Relaxed structures from a DFT study of CH3OH adsorbed on Ru(10-15) precovered with 1.8 PhEt per nm²

They can include metastable forms and reference structures, such as a clean host or a free molecule. Learned potentials proposed many of the starting structures, and made any amorphous part.

A slab (C25H34ORu100), relaxed in rev-vdW-DF2 with the first 50 atoms held:
160
Lattice="14.2115 0 0 -6.4626 11.9131 0 0 0 25" pbc="T T F"
Ru 7.378 0.919 6
Ru 6.086 3.301 6
Ru 4.793 5.684 6
Ru 3.501 8.067 6
Ru 2.208 10.449 6
Ru 0.273 0.148 6.134
Ru -1.02 2.53 6.134
Ru -2.312 4.913 6.134
Ru -3.605 7.296 6.134
Ru -4.897 9.678 6.134
Ru 4.793 1.058 6.803
Ru 3.501 3.441 6.803
Ru 2.208 5.824 6.803
Ru 0.916 8.206 6.803
Ru -0.377 10.589 6.803
Ru 11.899 0.287 6.937
Ru 10.607 2.67 6.937
Ru 9.314 5.053 6.937
Ru 8.022 7.435 6.937
Ru 6.729 9.818 6.937
Ru 2.208 1.198 7.607
Ru 0.916 3.581 7.607
Ru -0.377 5.963 7.607
Ru -1.669 8.346 7.607
Ru -2.962 10.729 7.607
Ru 9.314 0.427 7.741
Ru 8.022 2.81 7.741
Ru 6.729 5.192 7.741
Ru 5.437 7.575 7.741
Ru 4.144 9.957 7.741
Ru -0.377 1.338 8.411
Ru -1.669 3.72 8.411
Ru -2.962 6.103 8.411
Ru -4.254 8.485 8.411
Ru -5.547 10.868 8.411
Ru 6.729 0.567 8.544
Ru 5.437 2.949 8.544
Ru 4.144 5.332 8.544
Ru 2.852 7.714 8.544
Ru 1.559 10.097 8.544
Ru 11.25 1.477 9.214
Ru 9.957 3.86 9.214
Ru 8.665 6.242 9.214
Ru 7.372 8.625 9.214
Ru 6.08 11.008 9.214
Ru 4.144 0.706 9.348
Ru 2.852 3.089 9.348
Ru 1.559 5.471 9.348
Ru 0.267 7.854 9.348
Ru -1.026 10.237 9.348
Ru 8.665 1.62 10.016
Ru 7.371 3.998 10.024
Ru 6.084 6.387 10.006
Ru 4.796 8.774 10.003
Ru 3.503 11.147 10.002
Ru 1.574 0.857 10.131
Ru 0.278 3.232 10.117
Ru -1.013 5.617 10.132
Ru -2.308 7.996 10.128
Ru -3.599 10.381 10.115
Ru 6.079 1.754 10.781
Ru 4.793 4.147 10.772
Ru 3.503 6.526 10.783
Ru 2.204 8.913 10.778
Ru 0.916 11.294 10.789
Ru 11.898 3.365 10.95
Ru 9.301 8.128 10.917
Ru 8.015 10.504 10.923
Ru 13.174 0.995 10.953
Ru 10.596 5.728 10.959
Ru 3.466 1.891 11.612
Ru 2.188 4.259 11.647
Ru 0.891 6.652 11.639
Ru -0.405 9.039 11.646
Ru -1.688 11.419 11.649
Ru 10.58 1.105 11.715
Ru 9.29 3.51 11.701
Ru 8.001 5.881 11.709
Ru 6.702 8.256 11.736
Ru 5.413 10.645 11.731
Ru 0.893 2.006 12.328
Ru -0.364 4.431 12.313
Ru -1.697 6.763 12.331
Ru -4.308 11.586 12.329
Ru 5.383 6.037 12.449
Ru -3.005 9.19 12.371
Ru 7.993 1.22 12.46
Ru 4.102 8.403 12.461
Ru 2.819 10.77 12.465
Ru 6.703 3.643 12.566
Ru 10.008 6.982 13.127
Ru 8.657 9.371 13.126
Ru 7.407 11.735 13.066
Ru 12.621 2.182 13.169
Ru 11.327 4.557 13.166
Ru 2.861 6.229 13.213
Ru 1.611 8.561 13.196
Ru 5.43 1.344 13.273
Ru 4.096 3.881 13.309
Ru 0.316 10.913 13.255
H 9.882 1.772 14.613
C -3.015 9.315 14.592
C 6.643 4.303 14.717
C 10.769 2.368 14.842
H 8.245 2.853 14.825
C 7.167 2.981 14.763
H 7.343 5.143 14.775
H -2.037 9.784 14.764
C -4.189 10.151 14.82
H 0.844 4.506 14.947
C -3.143 7.894 14.916
H -4.025 11.235 14.916
C 10.638 3.787 15.062
H 5.919 9.548 15.149
H 2.002 10.827 15.082
C 11.961 1.666 15.16
C 6.338 1.861 15.169
C 5.261 4.564 15.151
H 5.478 6.702 15.172
H -2.227 7.365 15.176
C 8.635 8.191 15.218
H 11.928 0.59 15.333
H 9.659 4.205 15.305
H -0.292 6.659 15.311
C 9.8 7.332 15.252
C 8.768 9.618 15.269
H 7.644 11.454 15.276
C 4.94 2.092 15.361
C -1.059 2.436 15.372
C 4.42 3.44 15.422
C -2.378 4.524 15.376
H 2.975 6.358 15.397
C -1.126 3.856 15.47
H 7.672 7.748 15.472
O 1.096 10.907 15.481
H 6.822 0.989 15.606
H -0.132 1.941 15.667
H 1.147 8.819 15.737
H 4.325 1.297 15.794
C 0.147 4.591 15.81
H -2.459 5.529 15.782
C 5.077 5.909 15.834
H 9.726 6.375 15.776
H 3.466 3.595 15.934
C 7.728 10.518 15.897
C 6.346 9.901 16.102
C -0.002 6.059 16.19
C 3.673 6.282 16.267
C 0.847 9.735 16.282
H 0.958 6.456 16.548
H -0.232 9.697 16.479
H 5.655 10.642 16.531
H 0.64 4.033 16.629
H 5.732 5.896 16.73
H 3.662 7.271 16.748
H 6.392 9.055 16.805
H 8.121 10.883 16.867
H 3.239 5.549 16.963
H -0.743 6.208 16.991
H 1.401 9.804 17.231

A slab (C25H34ORu100), relaxed in rev-vdW-DF2 with the first 50 atoms held:
160
Lattice="14.2115 0 0 -6.4626 11.9131 0 0 0 25" pbc="T T F"
Ru 7.378 0.919 6
Ru 6.086 3.301 6
Ru 4.793 5.684 6
Ru 3.501 8.067 6
Ru 2.208 10.449 6
Ru 0.273 0.148 6.134
Ru -1.02 2.53 6.134
Ru -2.312 4.913 6.134
Ru -3.605 7.296 6.134
Ru -4.897 9.678 6.134
Ru 4.793 1.058 6.803
Ru 3.501 3.441 6.803
Ru 2.208 5.824 6.803
Ru 0.916 8.206 6.803
Ru -0.377 10.589 6.803
Ru 11.899 0.287 6.937
Ru 10.607 2.67 6.937
Ru 9.314 5.053 6.937
Ru 8.022 7.435 6.937
Ru 6.729 9.818 6.937
Ru 2.208 1.198 7.607
Ru 0.916 3.581 7.607
Ru -0.377 5.963 7.607
Ru -1.669 8.346 7.607
Ru -2.962 10.729 7.607
Ru 9.314 0.427 7.741
Ru 8.022 2.81 7.741
Ru 6.729 5.192 7.741
Ru 5.437 7.575 7.741
Ru 4.144 9.957 7.741
Ru -0.377 1.338 8.411
Ru -1.669 3.72 8.411
Ru -2.962 6.103 8.411
Ru -4.254 8.485 8.411
Ru -5.547 10.868 8.411
Ru 6.729 0.567 8.544
Ru 5.437 2.949 8.544
Ru 4.144 5.332 8.544
Ru 2.852 7.714 8.544
Ru 1.559 10.097 8.544
Ru 11.25 1.477 9.214
Ru 9.957 3.86 9.214
Ru 8.665 6.242 9.214
Ru 7.372 8.625 9.214
Ru 6.08 11.008 9.214
Ru 4.144 0.706 9.348
Ru 2.852 3.089 9.348
Ru 1.559 5.471 9.348
Ru 0.267 7.854 9.348
Ru -1.026 10.237 9.348
Ru 8.674 1.626 10.014
Ru 7.381 3.998 10.008
Ru 6.082 6.385 10.009
Ru 4.787 8.762 10.028
Ru 3.499 11.151 10.008
Ru 1.57 0.849 10.137
Ru 0.279 3.226 10.118
Ru -1.013 5.617 10.12
Ru -2.306 7.999 10.115
Ru -3.602 10.385 10.131
Ru 6.095 1.764 10.789
Ru 4.789 4.135 10.785
Ru 3.497 6.52 10.781
Ru 2.216 8.907 10.768
Ru 0.91 11.286 10.78
Ru 13.186 0.991 10.938
Ru 11.886 3.347 10.947
Ru 9.311 8.13 10.944
Ru 10.585 5.76 10.95
Ru 8.005 10.502 10.969
Ru 3.472 1.888 11.649
Ru 2.175 4.282 11.64
Ru 0.878 6.656 11.606
Ru -0.407 9.034 11.636
Ru -1.688 11.422 11.647
Ru 10.574 1.12 11.728
Ru 9.294 3.502 11.732
Ru 7.993 5.872 11.72
Ru 6.705 8.275 11.704
Ru 5.412 10.635 11.704
Ru 0.916 2.052 12.337
Ru -0.419 4.441 12.307
Ru -1.685 6.769 12.317
Ru -2.956 9.192 12.311
Ru -4.284 11.546 12.34
Ru 7.986 1.239 12.462
Ru 6.682 3.634 12.469
Ru 5.415 5.982 12.457
Ru 2.792 10.796 12.455
Ru 4.107 8.387 12.567
Ru 11.306 4.601 13.065
Ru 7.414 11.763 13.141
Ru 12.579 2.255 13.198
Ru 4.194 3.791 13.209
Ru 10.036 6.953 13.168
Ru 8.729 9.322 13.16
Ru 0.296 10.976 13.206
Ru 5.477 1.407 13.257
Ru 2.852 6.088 13.294
Ru 1.499 8.621 13.287
H 7.446 6.354 14.66
C 4.491 7.559 14.825
C 4.038 8.911 14.759
H -1.84 9.523 14.844
H 4.779 9.71 14.828
H 11.004 0.003 14.858
H 0.931 2.689 14.936
C 8.286 7.027 14.853
H 5.566 7.378 14.886
C 11.927 0.573 14.986
C 0.011 2.088 14.957
C 8.031 8.441 15.023
C 0.155 0.648 15.125
H 6.184 2.862 15.11
C 2.654 9.21 15.122
H -3.261 11.579 15.082
C 11.811 1.972 15.23
C 9.537 6.453 15.205
H 7.011 8.768 15.233
C 6.707 11.777 15.184
C -1.211 2.772 15.276
H 3.206 3.616 15.339
H -0.416 4.76 15.29
C 3.629 6.467 15.262
C 2.221 6.77 15.344
C -3.557 7.344 15.318
H 8.087 1.561 15.402
O 6.015 1.937 15.423
H 10.832 2.414 15.431
H 9.617 5.389 15.44
C 1.754 8.14 15.399
C -3.76 8.76 15.405
C 9.137 9.294 15.366
H 1.111 0.281 15.498
H -2.166 4.675 15.528
H 2.418 10.22 15.463
H 5.243 5.119 15.643
H -2.572 6.955 15.581
H 6.689 10.776 15.62
H 1.546 6.008 15.744
C -2.552 9.617 15.695
C -1.208 4.182 15.8
H -5.254 10.281 15.783
H 0.799 8.348 15.89
C -2.811 11.092 15.965
C 7.209 1.431 16.058
C 4.269 5.378 16.103
H 7.047 0.358 16.224
H -1.865 11.618 16.161
C 3.449 4.107 16.308
H -2.021 9.159 16.552
H 2.49 4.311 16.81
H -3.469 11.245 16.835
H 4.003 3.374 16.911
H 7.359 1.942 17.022
H 4.502 5.815 17.095
C -1.017 4.234 17.322
H -0.062 3.767 17.609
H -1.012 5.274 17.682
H -1.824 3.695 17.84

A slab (C25H34ORu100), relaxed in rev-vdW-DF2 with the first 50 atoms held:
160
Lattice="14.2115 0 0 -6.4626 11.9131 0 0 0 25" pbc="T T F"
Ru 7.378 0.919 6
Ru 6.086 3.301 6
Ru 4.793 5.684 6
Ru 3.501 8.067 6
Ru 2.208 10.449 6
Ru 0.273 0.148 6.134
Ru -1.02 2.53 6.134
Ru -2.312 4.913 6.134
Ru -3.605 7.296 6.134
Ru -4.897 9.678 6.134
Ru 4.793 1.058 6.803
Ru 3.501 3.441 6.803
Ru 2.208 5.824 6.803
Ru 0.916 8.206 6.803
Ru -0.377 10.589 6.803
Ru 11.899 0.287 6.937
Ru 10.607 2.67 6.937
Ru 9.314 5.053 6.937
Ru 8.022 7.435 6.937
Ru 6.729 9.818 6.937
Ru 2.208 1.198 7.607
Ru 0.916 3.581 7.607
Ru -0.377 5.963 7.607
Ru -1.669 8.346 7.607
Ru -2.962 10.729 7.607
Ru 9.314 0.427 7.741
Ru 8.022 2.81 7.741
Ru 6.729 5.192 7.741
Ru 5.437 7.575 7.741
Ru 4.144 9.957 7.741
Ru -0.377 1.338 8.411
Ru -1.669 3.72 8.411
Ru -2.962 6.103 8.411
Ru -4.254 8.485 8.411
Ru -5.547 10.868 8.411
Ru 6.729 0.567 8.544
Ru 5.437 2.949 8.544
Ru 4.144 5.332 8.544
Ru 2.852 7.714 8.544
Ru 1.559 10.097 8.544
Ru 11.25 1.477 9.214
Ru 9.957 3.86 9.214
Ru 8.665 6.242 9.214
Ru 7.372 8.625 9.214
Ru 6.08 11.008 9.214
Ru 4.144 0.706 9.348
Ru 2.852 3.089 9.348
Ru 1.559 5.471 9.348
Ru 0.267 7.854 9.348
Ru -1.026 10.237 9.348
Ru 8.674 1.626 10.014
Ru 7.381 3.998 10.008
Ru 6.082 6.385 10.009
Ru 4.787 8.762 10.028
Ru 3.499 11.151 10.007
Ru 1.57 0.848 10.137
Ru 0.279 3.226 10.118
Ru -1.013 5.617 10.12
Ru -2.306 8 10.115
Ru -3.602 10.385 10.132
Ru 6.095 1.764 10.789
Ru 4.789 4.135 10.785
Ru 3.497 6.519 10.781
Ru 2.216 8.907 10.769
Ru 0.91 11.286 10.78
Ru 13.186 0.991 10.938
Ru 11.886 3.347 10.946
Ru 9.31 8.13 10.944
Ru 10.585 5.76 10.951
Ru 8.005 10.502 10.969
Ru 3.472 1.888 11.648
Ru 2.175 4.282 11.64
Ru 0.878 6.656 11.606
Ru -0.407 9.034 11.636
Ru -1.689 11.421 11.647
Ru 10.574 1.12 11.727
Ru 9.294 3.502 11.732
Ru 7.992 5.872 11.72
Ru 6.705 8.275 11.704
Ru 5.412 10.635 11.704
Ru 0.916 2.051 12.336
Ru -0.419 4.44 12.308
Ru -1.685 6.77 12.317
Ru -2.956 9.192 12.312
Ru -4.285 11.547 12.34
Ru 7.986 1.239 12.462
Ru 6.682 3.634 12.469
Ru 5.415 5.982 12.457
Ru 2.792 10.796 12.455
Ru 4.106 8.386 12.566
Ru 11.306 4.601 13.065
Ru 7.414 11.763 13.142
Ru 12.578 2.254 13.197
Ru 4.194 3.79 13.209
Ru 10.036 6.953 13.168
Ru 8.728 9.322 13.16
Ru 0.297 10.976 13.206
Ru 5.477 1.407 13.257
Ru 2.851 6.087 13.295
Ru 1.499 8.62 13.288
H 7.444 6.352 14.66
C 4.485 7.544 14.831
C 4.036 8.897 14.763
H -1.844 9.522 14.846
H 4.78 9.693 14.834
H 4.54 11.895 14.847
C 8.283 7.026 14.853
H 5.559 7.359 14.891
C 11.921 0.559 14.98
C -0.006 2.091 14.967
H 0.909 2.699 14.95
C 8.027 8.44 15.022
C 0.148 0.651 15.129
H 6.172 2.866 15.109
C 2.652 9.201 15.125
H -3.266 11.58 15.08
C 11.794 1.957 15.221
C 9.534 6.453 15.205
H 7.006 8.766 15.23
C 6.705 11.772 15.184
C -1.234 2.765 15.28
H 3.196 3.603 15.334
H -0.449 4.756 15.308
C 3.619 6.455 15.268
C 2.212 6.762 15.345
C -3.56 7.346 15.318
H 8.087 1.586 15.401
O 6.011 1.939 15.424
H 10.81 2.392 15.415
H 9.615 5.389 15.44
C 1.749 8.133 15.399
C -3.764 8.761 15.405
C 9.133 9.294 15.366
H 1.105 0.29 15.502
H -2.202 4.663 15.519
H 2.42 10.211 15.466
H 5.231 5.105 15.649
H -2.574 6.957 15.582
H 6.693 10.771 15.619
H 1.534 6.001 15.742
C -2.557 9.618 15.696
C -1.245 4.175 15.806
H -5.259 10.282 15.782
H 0.793 8.344 15.888
C -2.815 11.094 15.964
C 7.211 1.445 16.058
C 4.256 5.363 16.107
H 7.062 0.37 16.223
H -1.869 11.62 16.159
C 3.434 4.091 16.306
H -2.027 9.162 16.555
H 2.473 4.294 16.803
H -3.472 11.248 16.834
H 3.985 3.357 16.91
H 7.356 1.958 17.021
H 4.486 5.796 17.102
C -1.079 4.229 17.33
H -0.126 3.767 17.632
H -1.085 5.269 17.69
H -1.891 3.685 17.836

A slab (C25H34ORu100), relaxed in rev-vdW-DF2 with the first 50 atoms held:
160
Lattice="14.2115 0 0 -6.4626 11.9131 0 0 0 25" pbc="T T F"
Ru 7.378 0.919 6
Ru 6.086 3.301 6
Ru 4.793 5.684 6
Ru 3.501 8.067 6
Ru 2.208 10.449 6
Ru 0.273 0.148 6.134
Ru -1.02 2.53 6.134
Ru -2.312 4.913 6.134
Ru -3.605 7.296 6.134
Ru -4.897 9.678 6.134
Ru 4.793 1.058 6.803
Ru 3.501 3.441 6.803
Ru 2.208 5.824 6.803
Ru 0.916 8.206 6.803
Ru -0.377 10.589 6.803
Ru 11.899 0.287 6.937
Ru 10.607 2.67 6.937
Ru 9.314 5.053 6.937
Ru 8.022 7.435 6.937
Ru 6.729 9.818 6.937
Ru 2.208 1.198 7.607
Ru 0.916 3.581 7.607
Ru -0.377 5.963 7.607
Ru -1.669 8.346 7.607
Ru -2.962 10.729 7.607
Ru 9.314 0.427 7.741
Ru 8.022 2.81 7.741
Ru 6.729 5.192 7.741
Ru 5.437 7.575 7.741
Ru 4.144 9.957 7.741
Ru -0.377 1.338 8.411
Ru -1.669 3.72 8.411
Ru -2.962 6.103 8.411
Ru -4.254 8.485 8.411
Ru -5.547 10.868 8.411
Ru 6.729 0.567 8.544
Ru 5.437 2.949 8.544
Ru 4.144 5.332 8.544
Ru 2.852 7.714 8.544
Ru 1.559 10.097 8.544
Ru 11.25 1.477 9.214
Ru 9.957 3.86 9.214
Ru 8.665 6.242 9.214
Ru 7.372 8.625 9.214
Ru 6.08 11.008 9.214
Ru 4.144 0.706 9.348
Ru 2.852 3.089 9.348
Ru 1.559 5.471 9.348
Ru 0.267 7.854 9.348
Ru -1.026 10.237 9.348
Ru 8.666 1.62 10.016
Ru 7.371 3.998 10.024
Ru 6.084 6.387 10.006
Ru 4.796 8.774 10.002
Ru 3.504 11.147 10.003
Ru 1.574 0.857 10.131
Ru 0.278 3.232 10.117
Ru -1.013 5.617 10.132
Ru -2.308 7.996 10.128
Ru -3.599 10.381 10.115
Ru 6.079 1.753 10.78
Ru 4.793 4.147 10.773
Ru 3.503 6.526 10.783
Ru 2.203 8.914 10.778
Ru 0.917 11.295 10.789
Ru 11.898 3.364 10.95
Ru 9.301 8.128 10.917
Ru 8.015 10.504 10.923
Ru 13.174 0.995 10.953
Ru 10.596 5.728 10.959
Ru 3.466 1.891 11.611
Ru 2.188 4.259 11.648
Ru 0.891 6.652 11.639
Ru -0.402 9.04 11.649
Ru -1.688 11.419 11.649
Ru 10.579 1.105 11.715
Ru 9.29 3.511 11.701
Ru 8.001 5.881 11.709
Ru 6.702 8.256 11.736
Ru 5.413 10.645 11.73
Ru 0.893 2.006 12.327
Ru -0.364 4.43 12.313
Ru -1.696 6.763 12.331
Ru -4.307 11.586 12.329
Ru 5.383 6.038 12.449
Ru -3.006 9.189 12.369
Ru 7.992 1.221 12.459
Ru 4.102 8.403 12.461
Ru 2.817 10.767 12.466
Ru 6.704 3.644 12.565
Ru 10.008 6.982 13.127
Ru 8.657 9.37 13.126
Ru 7.408 11.735 13.066
Ru 12.621 2.181 13.169
Ru 11.327 4.557 13.166
Ru 2.861 6.23 13.214
Ru 1.616 8.562 13.199
Ru 5.43 1.345 13.273
Ru 4.097 3.881 13.309
Ru 0.315 10.915 13.255
H 9.885 1.765 14.619
C -3.012 9.311 14.588
C 6.647 4.308 14.713
C 10.772 2.363 14.844
H 8.253 2.862 14.817
C 7.175 2.987 14.757
H 7.346 5.149 14.772
H -2.034 9.779 14.755
C -4.184 10.15 14.818
H 0.85 4.495 14.945
C -3.141 7.891 14.915
H -4.018 11.233 14.912
C 10.641 3.782 15.062
C 5.265 4.565 15.149
H 1.929 10.56 15.13
C 11.964 1.662 15.16
C 6.349 1.864 15.165
H 5.481 6.703 15.173
H -2.226 7.362 15.175
C 8.637 8.192 15.219
H 5.923 9.558 15.154
H 11.932 0.586 15.334
H 9.663 4.2 15.307
H -0.296 6.645 15.289
C 9.801 7.331 15.253
C 8.773 9.619 15.268
H 7.653 11.457 15.277
C 4.952 2.091 15.362
C -1.056 2.432 15.371
C 4.428 3.438 15.422
C -2.375 4.52 15.375
H 2.979 6.367 15.393
C -1.123 3.852 15.468
H 7.674 7.751 15.474
O 1.061 10.889 15.482
H 6.841 0.993 15.596
H -0.128 1.937 15.664
H 4.34 1.296 15.8
C 0.151 4.587 15.806
H -2.456 5.524 15.782
C 5.079 5.908 15.832
H 9.727 6.374 15.777
H 3.474 3.591 15.936
H 0.471 8.912 15.892
C 7.736 10.521 15.899
C 6.354 9.908 16.106
C 0.004 6.058 16.173
C 3.674 6.282 16.264
C 0.508 9.902 16.377
H 0.965 6.462 16.518
H 5.665 10.649 16.538
H 0.641 4.035 16.63
H -0.513 10.226 16.618
H 5.732 5.894 16.73
H 3.665 7.267 16.752
H 6.399 9.06 16.807
H 8.132 10.886 16.867
H 3.236 5.545 16.954
H -0.732 6.213 16.978
H 1.108 9.851 17.298
